Relaxed crystal structures

BaZnGeSe4 (Ama2), relaxed in r2SCAN:
{"group": "Ama2", "cell": {"a": 11.449, "b": 11.377, "c": 6.304}, "sites": [["Ba", "4a", 0, 0, 0], ["Zn", "4b", 0.25, 0.2445, 0.4928], ["Ge", "4b", 0.25, 0.2605, 0.9947], ["Se", "4b", 0.25, 0.0923, 0.769], ["Se", "4b", 0.25, 0.4154, 0.7461], ["Se", "8c", 0.0887, 0.2545, 0.2305]]}
